Relaxed structures: VRu2Ga

In VRu2Ga, one Ru atom in 16 was replaced by Mn or Fe. All runs used one cell of 32 atoms, in which the atoms and the lattice relaxed.

VRu2Ga (Fm-3m), relaxed in r2SCAN+rVV10:
{"group": "Fm-3m", "cell": {"a": 5.958}, "sites": [["Ga", "4b", 0, 0, 0.5], ["Ru", "8c", 0.25, 0.25, 0.25], ["V", "4a", 0, 0, 0]]}

VRu2Ga (Fm-3m), relaxed in HSE06:
{"group": "Fm-3m", "cell": {"a": 5.951}, "sites": [["Ga", "4b", 0, 0, 0.5], ["Ru", "8c", 0.25, 0.25, 0.25], ["V", "4a", 0, 0, 0]]}

Mn substituting for Ru in VRu2Ga (Fm-3m), 1 in 16, relaxed in r2SCAN:
{"group": "F-43m", "cell": {"a": 11.922}, "sites": [["Ga", "16e", 0.1232, 0.1232, 0.8768], ["Ga", "16e", 0.1258, 0.1258, 0.3742], ["Mn", "4a", 0, 0, 0], ["Ru", "4b", 0, 0, 0.5], ["Ru", "4c", 0.25, 0.25, 0.25], ["Ru", "4d", 0.25, 0.25, 0.75], ["Ru", "24f", 0, 0, 0.2496], ["Ru", "24g", 0.0009, 0.25, 0.75], ["V", "16e", 0.1223, 0.1223, 0.1223], ["V", "16e", 0.1251, 0.1251, 0.6251]]}

Mn substituting for Ru in VRu2Ga (Fm-3m), 1 in 16, relaxed in PBEsol:
{"group": "F-43m", "cell": {"a": 11.872}, "sites": [["Ga", "16e", 0.1234, 0.1234, 0.8766], ["Ga", "16e", 0.1259, 0.1259, 0.3741], ["Mn", "4a", 0, 0, 0], ["Ru", "4b", 0, 0, 0.5], ["Ru", "4c", 0.25, 0.25, 0.25], ["Ru", "4d", 0.25, 0.25, 0.75], ["Ru", "24f", 0, 0, 0.2496], ["Ru", "24g", 0.0009, 0.25, 0.75], ["V", "16e", 0.1221, 0.1221, 0.1221], ["V", "16e", 0.1251, 0.1251, 0.6251]]}

Mn substituting for Ru in VRu2Ga (Fm-3m), 1 in 16, relaxed in r2SCAN+rVV10:
{"group": "F-43m", "cell": {"a": 11.89}, "sites": [["Ga", "16e", 0.1232, 0.1232, 0.8768], ["Ga", "16e", 0.1258, 0.1258, 0.3742], ["Mn", "4a", 0, 0, 0], ["Ru", "4b", 0, 0, 0.5], ["Ru", "4c", 0.25, 0.25, 0.25], ["Ru", "4d", 0.25, 0.25, 0.75], ["Ru", "24f", 0, 0, 0.2497], ["Ru", "24g", 0.0008, 0.25, 0.75], ["V", "16e", 0.1223, 0.1223, 0.1223], ["V", "16e", 0.1251, 0.1251, 0.6251]]}

Mn substituting for Ru in VRu2Ga (Fm-3m), 1 in 16, relaxed in HSE06:
{"group": "F-43m", "cell": {"a": 11.875}, "sites": [["Ga", "16e", 0.1231, 0.1231, 0.8769], ["Ga", "16e", 0.1257, 0.1257, 0.3743], ["Mn", "4a", 0, 0, 0], ["Ru", "4b", 0, 0, 0.5], ["Ru", "4c", 0.25, 0.25, 0.25], ["Ru", "4d", 0.25, 0.25, 0.75], ["Ru", "24f", 0, 0, 0.2498], ["Ru", "24g", 0.0008, 0.25, 0.75], ["V", "16e", 0.1224, 0.1224, 0.1224], ["V", "16e", 0.1252, 0.1252, 0.6252]]}

Fe substituting for Ru in VRu2Ga (Fm-3m), 1 in 16, relaxed in r2SCAN:
{"group": "F-43m", "cell": {"a": 11.915}, "sites": [["Fe", "4a", 0, 0, 0], ["Ga", "16e", 0.1229, 0.1229, 0.8771], ["Ga", "16e", 0.1253, 0.1253, 0.3747], ["Ru", "4b", 0, 0, 0.5], ["Ru", "4c", 0.25, 0.25, 0.25], ["Ru", "4d", 0.25, 0.25, 0.75], ["Ru", "24f", 0, 0, 0.2488], ["Ru", "24g", 0.0006, 0.25, 0.75], ["V", "16e", 0.1235, 0.1235, 0.1235], ["V", "16e", 0.1254, 0.1254, 0.6254]]}

Fe substituting for Ru in VRu2Ga (Fm-3m), 1 in 16, relaxed in PBEsol:
{"group": "F-43m", "cell": {"a": 11.866}, "sites": [["Fe", "4a", 0, 0, 0], ["Ga", "16e", 0.1229, 0.1229, 0.8771], ["Ga", "16e", 0.1254, 0.1254, 0.3746], ["Ru", "4b", 0, 0, 0.5], ["Ru", "4c", 0.25, 0.25, 0.25], ["Ru", "4d", 0.25, 0.25, 0.75], ["Ru", "24f", 0, 0, 0.2491], ["Ru", "24g", 0.0006, 0.25, 0.75], ["V", "16e", 0.1232, 0.1232, 0.1232], ["V", "16e", 0.1254, 0.1254, 0.6254]]}

Fe substituting for Ru in VRu2Ga (Fm-3m), 1 in 16, relaxed in r2SCAN+rVV10:
{"group": "F-43m", "cell": {"a": 11.884}, "sites": [["Fe", "4a", 0, 0, 0], ["Ga", "16e", 0.1229, 0.1229, 0.8771], ["Ga", "16e", 0.1253, 0.1253, 0.3747], ["Ru", "4b", 0, 0, 0.5], ["Ru", "4c", 0.25, 0.25, 0.25], ["Ru", "4d", 0.25, 0.25, 0.75], ["Ru", "24f", 0, 0, 0.2489], ["Ru", "24g", 0.0006, 0.25, 0.75], ["V", "16e", 0.1235, 0.1235, 0.1235], ["V", "16e", 0.1254, 0.1254, 0.6254]]}

Fe substituting for Ru in VRu2Ga (Fm-3m), 1 in 16, relaxed in HSE06:
{"group": "F-43m", "cell": {"a": 11.872}, "sites": [["Fe", "4a", 0, 0, 0], ["Ga", "16e", 0.123, 0.123, 0.877], ["Ga", "16e", 0.1251, 0.1251, 0.3749], ["Ru", "4b", 0, 0, 0.5], ["Ru", "4c", 0.25, 0.25, 0.25], ["Ru", "4d", 0.25, 0.25, 0.75], ["Ru", "24f", 0, 0, 0.2487], ["Ru", "24g", 0.0005, 0.25, 0.75], ["V", "16e", 0.1238, 0.1238, 0.1238], ["V", "16e", 0.1255, 0.1255, 0.6255]]}
